Relaxed point defects in CuInMo2O8 (C2/c)

Each is one defect in a periodic cell, named by the atoms that it adds and removes. Nearby atoms may have rearranged, and its site needn't be the most stable one. Unless it was free, the lattice is the bulk crystal's, which may come from another functional.

One interstitial Mo atom (Cu8In8Mo17O64, charge +4), loosely relaxed in r2SCAN:
97
Lattice="-0.2101 0 9.8771 9.4478 0 4.9678 0 11.6128 0" pbc="T T T"
Cu -0.027 1.88 1.252
Mo 2.275 10.591 1.281
O 3.578 3.626 1.99
O 3.49 9.482 1.977
O 3.366 0.624 2.238
O 3.372 6.425 2.182
O 1.297 5.265 2.715
O 1.309 11.135 2.76
O 1.072 2.246 2.946
O 1.135 7.996 3.008
Mo 2.24 1.148 3.728
In -0.076 4.045 3.701
Cu 4.619 3.975 3.727
Mo 2.41 6.88 3.688
Cu 0.375 9.78 3.713
In 4.681 9.823 3.726
Mo 6.937 6.9 3.756
O 3.486 2.233 4.432
O 3.535 8.035 4.438
O 8.341 2.184 4.495
O 8.163 7.929 4.546
O 8.239 10.934 4.645
O 3.323 5.244 4.651
O 8.053 5.155 4.664
O 3.315 11.08 4.692
O 1.277 0.635 5.245
O 1.256 6.394 5.189
O 6.117 0.591 5.265
O 5.971 6.414 5.283
O 5.779 3.601 5.422
O 1.103 3.678 5.443
O 1.033 9.402 5.509
O 5.937 9.544 5.473
Cu -0.102 1.844 6.142
Mo 6.978 4.717 6.095
Mo 7.221 10.613 6.069
In 4.607 1.823 6.186
Mo 2.333 4.77 6.152
Cu 4.607 7.657 6.165
Mo 2.198 10.574 6.187
In -0.096 7.532 6.266
In 9.405 7.569 6.261
O 3.434 9.396 6.821
O 3.462 3.625 6.935
O 8.09 3.629 6.959
O 8.029 0.585 7.119
O 3.271 6.448 7.141
O 8.24 9.419 7.14
O 3.323 0.519 7.21
O 7.961 6.298 7.19
O 1.182 5.293 7.637
O 5.769 5.118 7.743
O 1.243 11.019 7.727
O 0.983 2.209 7.826
O 5.84 2.11 7.921
O 6.124 10.763 7.911
O 1.051 8.009 7.995
O 5.898 8.042 8.055
In -0.126 3.975 8.599
Mo 6.654 6.432 8.635
In 4.326 9.829 8.636
Mo 2.089 1.092 8.667
Mo 7.098 1.128 8.659
Cu 4.457 3.897 8.681
Mo 2.293 6.873 8.662
Cu -0.073 9.73 8.668
Mo 7.24 9.405 8.99
O 3.352 2.188 9.352
O 8.246 2.23 9.424
O 8.031 7.84 9.481
O 3.439 8.015 9.453
O 8.208 10.998 9.525
O 3.194 5.221 9.586
O 7.875 5.199 9.648
O 3.203 11.132 9.709
O 1.136 6.388 10.144
O 6.083 0.594 10.187
O 1.11 0.656 10.162
O 5.78 6.344 10.246
O 5.807 9.492 10.314
O 5.656 3.591 10.377
O 0.986 3.65 10.387
O 0.897 9.462 10.415
In 4.538 1.795 11.089
Mo 2.214 4.744 11.104
Cu 4.533 7.672 11.133
Mo 6.759 4.703 11.241
Mo 7.165 10.633 11.264
O 8.034 3.645 11.885
O 8.229 9.42 11.978
O 8.022 0.618 12.094
O 7.829 6.398 12.131
O 5.789 5.176 12.729
O 5.93 11.023 12.689
O 5.627 8.04 12.823
O 5.762 2.17 12.852
Mo 6.954 1.104 13.586

One interstitial In atom (Cu8In9Mo16O64, charge +3), loosely relaxed in r2SCAN:
97
Lattice="-0.2101 0 9.8771 9.4478 0 4.9678 0 11.6128 0" pbc="T T T"
Cu -0.025 1.758 1.285
Mo 2.232 10.51 1.319
Mo 2.411 4.696 1.355
O 3.606 3.583 2.044
O 3.464 9.411 2.013
O 3.34 0.515 2.304
O 3.403 6.384 2.285
O 1.314 5.169 2.824
O 1.257 10.978 2.825
O 1.049 2.155 2.981
O 1.15 7.891 3.052
Cu 4.754 3.912 3.717
In 4.675 9.859 3.703
Mo 2.195 1.039 3.779
Mo 2.421 6.865 3.758
O 8.271 7.944 4.44
O 3.427 2.15 4.461
O 3.538 8.037 4.526
O 8.338 2.155 4.556
O 3.276 5.118 4.693
O 8.164 5.174 4.701
O 8.137 11.007 4.694
O 3.292 11.033 4.776
O 6.06 0.553 5.229
O 6.141 6.401 5.21
O 1.215 0.593 5.298
O 1.297 6.342 5.321
O 1.006 9.425 5.445
O 5.929 9.471 5.417
O 1.008 3.544 5.496
O 5.836 3.632 5.477
Cu 4.555 5.866 5.996
In 4.632 1.732 6.171
Mo 2.154 4.682 6.215
Mo 7.104 4.697 6.163
In -0.109 7.653 6.192
Cu 4.631 8.171 6.25
Mo 7.144 10.544 6.197
In 9.387 7.617 6.251
Mo 2.131 10.561 6.251
O 3.413 3.549 6.94
O 8.208 3.547 6.934
O 8.264 9.403 7.007
O 3.337 9.48 7.038
O 3.24 0.562 7.23
O 8.046 0.59 7.173
O 7.996 6.317 7.181
O 3.247 6.301 7.305
O 1.139 5.155 7.721
O 5.919 5.191 7.687
O 5.978 11.022 7.685
O 1.146 11.028 7.777
O 0.99 2.154 7.928
O 5.735 8.024 7.944
O 5.788 2.178 7.955
O 1.058 7.923 7.974
Mo 2.105 1.01 8.727
Mo 7.053 1.016 8.672
In -0.152 3.848 8.71
In 4.575 3.91 8.703
In 9.327 3.918 8.696
Mo 6.847 6.848 8.701
Cu -0.183 9.772 8.684
Cu 9.345 9.783 8.711
Mo 2.273 6.879 8.763
In 4.596 9.849 8.762
O 3.374 2.167 9.44
O 8.101 7.893 9.42
O 8.161 2.157 9.468
O 3.424 8.01 9.494
O 8.001 11.009 9.618
O 7.928 5.149 9.654
O 3.216 5.183 9.678
O 3.168 11.036 9.706
O 5.902 0.521 10.146
O 1.122 0.59 10.239
O 5.839 6.343 10.16
O 1.18 6.366 10.255
O 0.885 9.395 10.39
O 5.699 3.538 10.458
O 1.032 3.595 10.469
O 5.817 9.416 10.452
Mo 7.033 10.532 11.145
In 4.542 1.701 11.222
Cu 9.305 1.778 11.179
Mo 6.886 4.709 11.207
Cu 4.534 7.59 11.168
O 8.079 3.617 11.916
O 8.184 9.421 11.94
O 7.902 6.384 12.049
O 7.953 0.605 12.085
O 5.89 11.051 12.624
O 5.884 5.193 12.688
O 5.643 8.023 12.839
O 5.744 2.154 12.937
Mo 6.986 1.042 13.614
Mo 6.816 6.909 13.554

One interstitial In atom (Cu8In9Mo16O64, charge +1), loosely relaxed in r2SCAN:
97
Lattice="-0.2101 0 9.8771 9.4478 0 4.9678 0 11.6128 0" pbc="T T T"
O 1.166 9.355 0.741
Cu -0.004 1.859 1.225
Mo 2.438 4.726 1.293
In 0.05 7.537 1.303
Mo 2.332 10.641 1.473
O 3.634 3.62 2.025
O 3.603 9.521 2.038
O 3.359 0.657 2.222
O 3.411 6.435 2.199
O 1.33 5.228 2.758
O 1.08 2.292 2.909
O 1.282 11.099 2.909
O 1.197 7.935 3.079
Mo 2.233 1.208 3.714
Cu 4.737 3.956 3.737
Mo 2.478 6.869 3.738
Mo 6.951 6.793 3.76
In 4.786 9.797 3.779
O 3.496 2.235 4.452
O 8.339 2.24 4.512
O 8.246 7.839 4.533
O 3.593 8.017 4.545
O 3.377 5.176 4.618
O 8.062 5.196 4.728
O 3.398 11.118 4.667
O 8.186 11.149 4.736
O 6.088 0.606 5.22
O 1.237 0.727 5.213
O 1.33 6.339 5.23
O 5.975 6.371 5.272
O 1.155 3.591 5.408
O 1.017 9.48 5.405
O 5.815 3.6 5.457
O 5.949 9.478 5.519
Mo 2.154 10.705 6.017
Mo 2.396 4.663 6.119
In 4.685 1.793 6.206
Mo 6.945 4.732 6.24
Cu 4.668 7.643 6.212
Mo 7.179 10.596 6.233
O 3.548 3.574 6.944
O 8.178 3.648 6.956
O 3.23 9.523 7.008
O 8.307 9.462 7.003
O 3.229 0.624 7.147
O 3.414 6.303 7.096
O 8.103 0.651 7.17
O 8.014 6.384 7.191
O 1.089 11.175 7.584
O 1.309 5.08 7.661
O 6.017 11.09 7.685
O 5.967 5.207 7.759
O 0.963 2.234 7.913
O 1.073 7.664 7.854
O 5.717 8.008 7.884
O 5.867 2.182 7.96
Mo 2.458 6.561 8.626
In 4.661 9.814 8.604
Mo 2.096 1.095 8.672
Mo 7.115 1.105 8.672
Cu 4.669 3.914 8.654
In -0.173 4.01 8.685
In 9.351 4.03 8.692
Mo 6.862 6.877 8.689
In 1.571 9.464 8.651
Cu 9.357 9.787 8.699
O 3.376 2.108 9.398
O 3.345 7.991 9.371
O 8.111 7.975 9.373
O 8.235 2.237 9.471
O 3.069 10.868 9.532
O 3.316 5.116 9.616
O 8.026 11.046 9.603
O 7.988 5.273 9.677
O 1.196 6.277 10.148
O 1.155 0.587 10.196
O 5.945 0.59 10.164
O 5.89 6.442 10.201
O 1.052 3.603 10.406
O 5.722 3.638 10.373
O 5.774 9.485 10.388
In 4.589 1.87 11.127
In 9.315 7.555 11.085
Cu 4.533 7.693 11.127
Mo 7.011 10.577 11.089
Cu 9.309 1.87 11.182
Mo 6.864 4.765 11.167
O 8.166 9.375 11.8
O 8.082 3.669 11.884
O 7.959 0.641 12.08
O 7.908 6.371 12.127
O 5.84 5.2 12.681
O 5.946 11.042 12.651
O 5.745 2.204 12.88
O 5.667 8.004 12.868
Mo 6.989 1.123 13.589
Cu 8.284 9.574 13.695

One interstitial In atom (Cu8In9Mo16O64, charge +2, atomic moments summing to 0.9 μB), loosely relaxed in r2SCAN:
97
Lattice="-0.2101 0 9.8771 9.4478 0 4.9678 0 11.6128 0" pbc="T T T"
Cu -0.026 1.765 1.283
Mo 2.231 10.51 1.318
Mo 2.412 4.697 1.357
O 3.607 3.581 2.046
O 3.467 9.407 2.01
O 3.342 0.514 2.3
O 3.401 6.384 2.284
O 1.311 5.171 2.82
O 1.257 10.972 2.824
O 1.045 2.145 2.981
O 1.15 7.899 3.046
Cu 4.757 3.912 3.721
In 4.674 9.854 3.701
Mo 2.197 1.037 3.779
Mo 2.419 6.866 3.761
O 8.275 7.951 4.444
O 3.427 2.154 4.45
O 3.539 8.043 4.526
O 8.338 2.159 4.553
O 3.288 5.142 4.695
O 8.17 5.181 4.699
O 8.138 11.008 4.692
O 3.296 11.031 4.774
O 6.058 0.56 5.232
O 6.147 6.411 5.214
O 1.216 0.584 5.297
O 1.285 6.351 5.295
O 1.006 9.42 5.444
O 5.931 9.477 5.416
O 0.993 3.529 5.503
O 5.837 3.639 5.482
Cu 4.57 5.871 6.013
In 4.622 1.741 6.171
Mo 2.158 4.684 6.216
Mo 7.112 4.699 6.164
In -0.108 7.646 6.189
Cu 4.64 8.177 6.248
Mo 7.148 10.549 6.201
Mo 2.129 10.56 6.249
In 9.388 7.618 6.253
O 3.43 3.525 6.931
O 8.222 3.549 6.937
O 8.263 9.398 7.008
O 3.338 9.478 7.037
O 3.242 0.549 7.234
O 8.052 0.579 7.173
O 8.005 6.318 7.188
O 3.254 6.295 7.312
O 1.127 5.18 7.721
O 5.932 5.191 7.689
O 5.975 11.015 7.683
O 1.139 11.022 7.771
O 0.987 2.154 7.931
O 5.732 8.02 7.945
O 5.788 2.175 7.953
O 1.057 7.932 7.969
Mo 2.105 1.008 8.726
Mo 7.05 1.015 8.674
In -0.145 3.857 8.7
In 4.566 3.914 8.696
In 9.329 3.922 8.715
Mo 6.846 6.844 8.705
Cu 9.349 9.776 8.71
Mo 2.266 6.873 8.755
In 4.594 9.841 8.762
O 3.375 2.161 9.441
O 8.097 7.898 9.423
O 8.17 2.152 9.465
O 3.421 8.004 9.489
O 8.003 10.998 9.625
O 3.212 5.186 9.686
O 7.923 5.165 9.663
O 3.17 11.03 9.707
O 5.898 0.514 10.147
O 1.116 0.583 10.237
O 5.83 6.342 10.161
O 1.175 6.369 10.252
O 0.886 9.392 10.387
O 5.696 3.528 10.456
O 1.028 3.599 10.468
O 5.811 9.415 10.454
Mo 7.034 10.53 11.143
In 4.543 1.705 11.218
Cu 9.303 1.779 11.182
Mo 6.878 4.71 11.208
Cu 4.53 7.587 11.166
O 8.079 3.616 11.917
O 8.183 9.415 11.938
O 7.952 0.604 12.085
O 7.903 6.391 12.056
O 5.889 11.05 12.628
O 5.877 5.204 12.689
O 5.644 8.028 12.838
O 5.741 2.155 12.937
Mo 6.985 1.042 13.614
Mo 6.819 6.912 13.555
Cu 9.261 9.769 13.651

O in place of one Cu atom (Cu7In8Mo16O65, charge -1), loosely relaxed in r2SCAN:
96
Lattice="-0.2101 0 9.8771 9.4478 0 4.9678 0 11.6128 0" pbc="T T T"
In -0.009 7.611 1.232
Mo 2.254 10.56 1.258
O 3.709 3.641 2.031
O 3.481 9.475 1.995
O 3.307 0.603 2.201
O 3.461 6.492 2.216
O 1.393 5.25 2.741
O 1.256 11.024 2.753
O 1.142 2.274 3.019
O 1.181 7.978 2.987
Mo 2.195 1.081 3.721
Cu 4.754 3.933 3.732
In -0.022 3.981 3.688
Mo 2.409 6.884 3.708
Cu -0.033 9.756 3.691
Mo 7.002 6.849 3.751
In 4.669 9.741 3.765
O 7.97 2.001 4.457
O 3.446 2.115 4.484
O 8.241 7.942 4.457
O 3.545 8.002 4.518
O 3.39 5.211 4.661
O 8.071 5.228 4.738
O 8.038 10.913 4.668
O 3.249 10.984 4.671
O 9.038 2.499 5.112
O 5.865 0.427 5.184
O 1.196 0.592 5.221
O 1.297 6.399 5.214
O 5.991 6.419 5.248
O 5.799 3.595 5.442
O 1.005 9.406 5.425
O 1.151 3.706 5.469
O 5.864 9.365 5.513
In 4.63 1.789 6.227
Mo 2.408 4.767 6.164
Mo 6.914 4.763 6.236
In -0.109 7.608 6.2
Cu 4.671 7.654 6.223
Mo 2.158 10.547 6.192
Mo 7.118 10.489 6.192
O 3.374 9.459 6.93
O 3.527 3.626 6.96
O 8.272 9.376 6.984
O 7.982 0.541 7.115
O 3.208 0.558 7.144
O 8.068 3.754 7.065
O 3.329 6.444 7.119
O 8.013 6.423 7.176
O 1.29 5.259 7.699
O 5.906 5.272 7.726
O 1.144 11.003 7.699
O 5.963 11.006 7.685
O 0.918 2.174 7.825
O 5.844 2.164 7.932
O 1.106 7.98 7.922
O 5.761 8.018 7.95
Mo 7.091 1.048 8.598
Mo 2.351 6.906 8.643
Mo 2.034 1.05 8.652
Cu 4.614 4.011 8.665
In -0.095 4.076 8.681
Mo 6.901 6.872 8.7
In 4.588 9.823 8.68
O 3.307 2.158 9.321
O 8.237 2.148 9.429
O 8.149 7.943 9.423
O 3.481 8.044 9.439
O 3.372 5.315 9.615
O 3.214 11.036 9.65
O 8.04 10.957 9.563
O 7.999 5.191 9.654
O 1.143 0.536 10.115
O 5.95 0.539 10.109
O 1.228 6.44 10.145
O 5.946 6.397 10.22
O 1.273 3.784 10.338
O 0.906 9.418 10.35
O 5.731 3.601 10.364
O 5.811 9.432 10.408
In 4.488 1.775 11.01
Mo 2.402 4.817 11.132
Cu 4.613 7.67 11.127
Mo 7.082 10.529 11.066
Cu 9.244 1.795 11.152
Mo 6.878 4.714 11.163
O 8.084 3.628 11.938
O 8.183 9.398 11.908
O 7.876 0.527 12.044
O 7.964 6.356 12.138
O 5.82 10.948 12.603
O 5.879 5.196 12.662
O 5.591 2.097 12.79
O 5.657 7.992 12.847
Mo 6.689 0.874 13.5
Cu 9.255 9.784 13.619

O in place of one Cu atom (Cu7In8Mo16O65, charge -3), loosely relaxed in r2SCAN:
96
Lattice="-0.2101 0 9.8771 9.4478 0 4.9678 0 11.6128 0" pbc="T T T"
In -0.024 7.528 1.237
Mo 2.257 10.526 1.249
O 3.502 9.444 1.967
O 3.821 3.63 2.052
O 3.368 0.552 2.198
O 3.529 6.516 2.235
O 1.486 5.214 2.694
O 1.285 10.96 2.767
O 1.159 7.889 2.98
O 1.197 2.162 3.122
Mo 2.273 0.993 3.744
Cu 4.692 3.978 3.719
Mo 2.427 6.822 3.72
Mo 6.97 6.826 3.718
Cu -0.073 9.724 3.677
In 4.699 9.742 3.718
O 3.499 2.063 4.48
O 8.23 7.89 4.466
O 3.52 8.025 4.488
O 3.29 5.212 4.683
O 7.903 5.213 4.736
O 3.307 10.953 4.694
O 8.119 10.955 4.666
O 6.04 0.552 5.23
O 1.251 6.389 5.234
O 5.86 6.517 5.198
O 1.238 0.545 5.268
O 1.036 3.675 5.342
O 5.577 3.631 5.379
O 0.997 9.404 5.408
O 5.9 9.447 5.467
In 4.64 1.786 6.236
Cu -0.13 1.901 6.169
O 9.42 3.343 6.199
Mo 2.206 4.704 6.173
Mo 6.64 4.834 6.192
In -0.131 7.625 6.173
Cu 4.576 7.708 6.207
Mo 2.141 10.536 6.201
Mo 7.147 10.526 6.182
O 3.398 3.592 6.924
O 3.381 9.425 6.909
O 8.284 9.373 6.948
O 7.516 3.679 7.107
O 3.226 6.431 7.098
O 3.229 0.526 7.156
O 8.029 0.537 7.163
O 7.962 6.35 7.158
O 1.185 5.134 7.737
O 1.162 10.972 7.728
O 5.983 10.995 7.675
O 5.727 5.415 7.755
O 0.948 2.168 7.89
O 1.042 7.931 7.94
O 5.752 8.072 7.907
O 5.788 2.084 7.986
In 9.346 3.908 8.238
Mo 7.109 1.031 8.629
Mo 2.343 6.865 8.639
Mo 2.08 1.035 8.678
Cu 4.591 3.996 8.655
Mo 6.844 6.866 8.675
Cu -0.182 9.722 8.664
In 4.594 9.808 8.654
In -0.166 3.91 9.067
O 3.408 2.089 9.316
O 8.245 2.168 9.409
O 8.137 7.931 9.379
O 3.433 8.069 9.407
O 7.999 5.137 9.571
O 3.451 5.409 9.551
O 3.207 10.995 9.634
O 8.029 10.97 9.586
O 1.164 0.542 10.147
O 5.963 0.524 10.15
O 1.664 3.671 10.206
O 1.217 6.346 10.155
O 5.956 6.428 10.214
O 5.791 3.589 10.378
O 0.904 9.376 10.365
O 5.808 9.427 10.399
In 4.556 1.79 11.066
Mo 6.973 4.706 11.139
Mo 2.541 4.831 11.121
Cu 4.611 7.702 11.107
Mo 7.05 10.532 11.108
O 8.189 9.398 11.906
O 7.957 0.544 12.035
O 8.147 3.682 11.967
O 7.931 6.393 12.082
O 5.891 5.211 12.621
O 5.886 10.951 12.616
O 5.701 2.067 12.822
O 5.667 8.026 12.821
Mo 6.922 0.992 13.559
O 8.008 2.149 14.181

O in place of one Cu atom (Cu7In8Mo16O65, charge -2, atomic moments summing to 0.9 μB), loosely relaxed in r2SCAN:
96
Lattice="-0.2101 0 9.8771 9.4478 0 4.9678 0 11.6128 0" pbc="T T T"
O -0.024 3.512 1.23
In -0.024 7.539 1.234
Mo 2.255 10.523 1.254
O 3.802 3.643 2.046
O 3.496 9.444 1.972
O 3.356 0.556 2.205
O 3.51 6.492 2.222
O 1.483 5.204 2.719
O 1.282 10.969 2.768
O 1.166 7.896 2.975
O 1.188 2.18 3.084
Mo 2.254 1.005 3.739
Cu 4.696 3.974 3.718
Mo 2.423 6.826 3.713
Mo 6.978 6.828 3.72
Cu -0.072 9.742 3.675
In 4.7 9.75 3.717
O 8.21 2.178 4.347
O 3.48 2.074 4.48
O 8.231 7.896 4.462
O 3.531 8.01 4.484
O 3.304 5.207 4.693
O 7.914 5.204 4.714
O 3.304 10.962 4.694
O 8.116 10.967 4.665
O 6.04 0.555 5.227
O 1.259 6.394 5.228
O 5.889 6.492 5.209
O 1.233 0.553 5.257
O 5.597 3.641 5.386
O 1.054 3.677 5.368
O 1.001 9.402 5.404
O 5.902 9.442 5.462
In 4.633 1.776 6.23
Cu -0.13 1.876 6.168
Mo 2.239 4.71 6.178
Mo 6.687 4.815 6.2
In -0.129 7.63 6.172
Cu 4.583 7.684 6.203
Mo 2.146 10.533 6.199
Mo 7.142 10.523 6.178
O 3.41 3.586 6.937
O 3.379 9.423 6.913
O 8.283 9.375 6.949
O 7.562 3.647 7.13
O 3.234 6.428 7.113
O 3.222 0.525 7.152
O 8.025 0.539 7.165
O 7.979 6.34 7.161
O 1.199 5.155 7.739
O 5.737 5.374 7.71
O 1.162 10.97 7.721
O 5.984 10.99 7.674
O 0.942 2.164 7.888
O 1.049 7.941 7.939
O 5.754 8.043 7.9
O 5.783 2.078 7.983
In 9.357 3.922 8.349
Mo 7.106 1.029 8.633
Mo 2.322 6.874 8.637
Mo 2.077 1.03 8.675
Cu 4.593 3.982 8.654
Mo 6.868 6.873 8.674
In 4.593 9.801 8.654
In -0.172 3.924 8.956
O 3.402 2.075 9.327
O 8.242 2.163 9.418
O 8.139 7.941 9.373
O 3.436 8.042 9.414
O 7.991 5.155 9.571
O 3.451 5.373 9.599
O 3.201 10.989 9.634
O 8.025 10.97 9.59
O 1.161 0.54 10.145
O 1.209 6.339 10.149
O 5.964 0.524 10.157
O 1.628 3.646 10.176
O 5.955 6.426 10.196
O 5.778 3.587 10.372
O 0.904 9.376 10.363
O 5.809 9.424 10.396
In 4.554 1.777 11.077
Mo 6.948 4.711 11.132
Mo 2.499 4.815 11.111
Cu 4.609 7.683 11.111
Mo 7.042 10.531 11.111
O 8.135 3.676 11.938
O 8.187 9.4 11.906
O 7.953 0.554 12.051
O 7.931 6.393 12.082
O 5.885 5.207 12.617
O 5.885 10.962 12.616
O 5.706 2.076 12.83
O 5.659 8.011 12.825
Mo 6.931 1.005 13.57
Cu 9.259 9.743 13.634

O in place of one Mo atom (Cu8In8Mo15O65, charge -4), loosely relaxed in r2SCAN:
96
Lattice="-0.2101 0 9.8771 9.4478 0 4.9678 0 11.6128 0" pbc="T T T"
In 0.013 7.677 1.198
Cu 0.051 1.841 1.317
Mo 2.312 10.538 1.423
O 3.47 9.191 2.009
O 3.668 0.099 2.221
O 3.399 6.358 2.228
O 1.304 5.269 2.733
O 1.208 10.794 2.754
O 1.393 2.61 2.897
O 1.114 7.924 3.015
O 2.318 1.813 3.622
In 4.574 10.021 3.615
In -0.049 3.993 3.745
Cu 4.716 3.986 3.672
Mo 2.413 6.896 3.704
Mo 6.966 6.889 3.722
O 3.342 2.678 4.422
O 8.207 7.974 4.44
O 8.318 2.224 4.484
O 3.544 8.046 4.462
O 8.05 5.216 4.67
O 3.342 5.283 4.695
O 8.173 11.048 4.654
O 3.449 11.172 4.924
O 6.082 0.62 5.193
O 1.257 6.369 5.206
O 5.972 6.439 5.236
O 5.894 9.538 5.347
O 5.787 3.618 5.414
O 1.038 9.374 5.393
O 1.077 0.46 5.561
O 1.042 3.655 5.563
In 4.439 1.687 5.969
Mo 7.12 10.572 6.128
Mo 2.071 10.719 6.082
Cu -0.082 1.859 6.162
Mo 2.371 4.712 6.164
Mo 6.921 4.748 6.188
In -0.105 7.651 6.156
Cu 4.554 7.773 6.183
O 8.173 3.686 6.919
O 3.32 9.41 6.925
O 8.239 9.403 6.901
O 3.517 3.6 6.969
O 8.101 0.613 7.111
O 3.288 6.367 7.141
O 8.002 6.433 7.133
O 3.267 0.559 7.244
O 1.234 5.192 7.687
O 5.932 5.195 7.712
O 6.039 11.002 7.669
O 5.812 2.09 7.792
O 5.73 8.011 7.863
O 1.227 11 7.879
O 0.966 2.165 7.985
O 1.036 7.887 7.951
Mo 7.045 1.085 8.584
Mo 2.304 6.825 8.65
Mo 6.859 6.869 8.637
In 4.476 9.84 8.562
Mo 2.078 0.951 8.741
Cu 4.55 3.873 8.668
Cu 9.29 9.733 8.671
Cu -0.112 9.77 8.665
O 8.2 2.224 9.349
O 3.357 2.115 9.412
O 3.47 7.933 9.406
O 8.084 7.965 9.384
O 3.196 5.171 9.619
O 7.954 5.227 9.614
O 3.202 11.023 9.641
O 8.038 11.029 9.576
O 5.992 0.629 10.135
O 1.156 6.352 10.166
O 5.866 6.418 10.175
O 1.183 0.602 10.345
O 5.697 3.605 10.325
O 0.999 9.369 10.33
O 5.8 9.522 10.316
O 0.949 3.634 10.39
Mo 2.204 4.681 11.145
Mo 6.796 4.753 11.115
Cu 4.52 7.647 11.128
Mo 7.051 10.551 11.062
In 4.414 1.639 11.172
O 3.465 3.601 11.783
O 8.036 3.657 11.843
O 8.197 9.424 11.869
O 8.005 0.633 12.048
O 7.894 6.414 12.083
O 5.81 5.2 12.646
O 6.025 10.983 12.629
O 5.738 2.095 12.822
O 5.643 8.021 12.815
Mo 7.018 1.065 13.548
In 9.261 3.97 13.584

O in place of one Mo atom (Cu8In8Mo15O65, charge -6), loosely relaxed in r2SCAN:
96
Lattice="-0.2101 0 9.8771 9.4478 0 4.9678 0 11.6128 0" pbc="T T T"
In 0.045 7.689 1.179
Mo 2.36 4.702 1.267
Mo 2.255 10.51 1.457
O 3.31 9.054 2.034
O 3.371 6.398 2.192
O 3.802 11.397 2.268
O 1.316 2.622 2.484
O 2.313 1.617 2.675
O 1.29 5.273 2.732
O 1.127 10.756 2.76
O 1.04 7.904 3.057
In 4.574 9.899 3.612
Cu 4.77 4.02 3.709
Mo 2.436 6.946 3.678
Mo 6.986 6.887 3.713
In 0.032 3.905 3.754
O 8.223 8.002 4.415
O 8.301 2.233 4.48
O 3.557 8.084 4.49
O 3.439 5.405 4.593
O 8.124 5.254 4.664
O 8.14 11.076 4.706
O 3.443 3.058 4.869
O 3.45 11.115 4.904
O 1.336 6.337 5.183
O 6.025 6.468 5.241
O 6.047 0.652 5.25
O 1.034 9.372 5.4
O 5.879 9.554 5.392
O 1.109 0.474 5.503
O 5.948 3.643 5.457
O 1.049 3.666 5.566
Mo 2.559 4.593 6.036
In 4.458 1.78 6.087
In -0.033 7.607 6.139
Mo 2.094 10.723 6.054
Cu -0.09 1.825 6.151
Cu 9.383 1.863 6.185
Mo 7.031 4.799 6.203
Cu 4.566 7.78 6.202
Mo 7.094 10.608 6.183
O 8.252 3.707 6.949
O 3.32 9.41 6.938
O 8.208 9.416 6.914
O 3.364 6.322 7.065
O 8.054 6.485 7.134
O 3.241 0.558 7.249
O 8.018 0.617 7.167
O 3.527 3.671 7.232
O 1.32 5.174 7.618
O 6.014 5.236 7.725
O 5.986 11.014 7.738
O 1.189 10.972 7.843
O 0.927 2.129 7.941
O 5.787 2.13 7.873
O 1.067 7.838 7.934
O 5.764 8.028 7.872
In -0.149 4.012 8.492
Mo 2.345 6.734 8.582
Mo 6.888 6.878 8.638
In 4.431 9.828 8.597
Mo 2.011 0.918 8.745
Mo 6.969 1.076 8.686
Cu 9.243 9.693 8.699
Cu -0.143 9.751 8.658
Cu 4.582 3.925 8.802
O 3.499 7.889 9.34
O 8.203 2.199 9.377
O 8.104 7.98 9.417
O 3.266 2.039 9.507
O 3.231 5.205 9.627
O 8.013 5.219 9.615
O 7.997 11.033 9.621
O 3.124 10.992 9.67
O 1.176 6.364 10.145
O 5.91 0.671 10.218
O 0.997 3.723 10.2
O 5.902 6.444 10.18
O 1.047 0.532 10.273
O 5.719 3.671 10.325
O 0.958 9.344 10.319
O 5.749 9.536 10.371
Mo 6.839 4.782 11.099
Cu 4.5 7.643 11.09
Mo 7.022 10.551 11.118
In 4.076 1.636 11.406
O 8.013 3.617 11.841
O 3.503 3.746 11.812
O 8.192 9.411 11.861
O 7.963 0.645 12.07
O 7.943 6.409 12.079
O 5.858 5.213 12.665
O 6.069 10.936 12.726
O 5.643 8.012 12.797
O 5.639 2.068 12.865
Mo 6.966 1.07 13.578
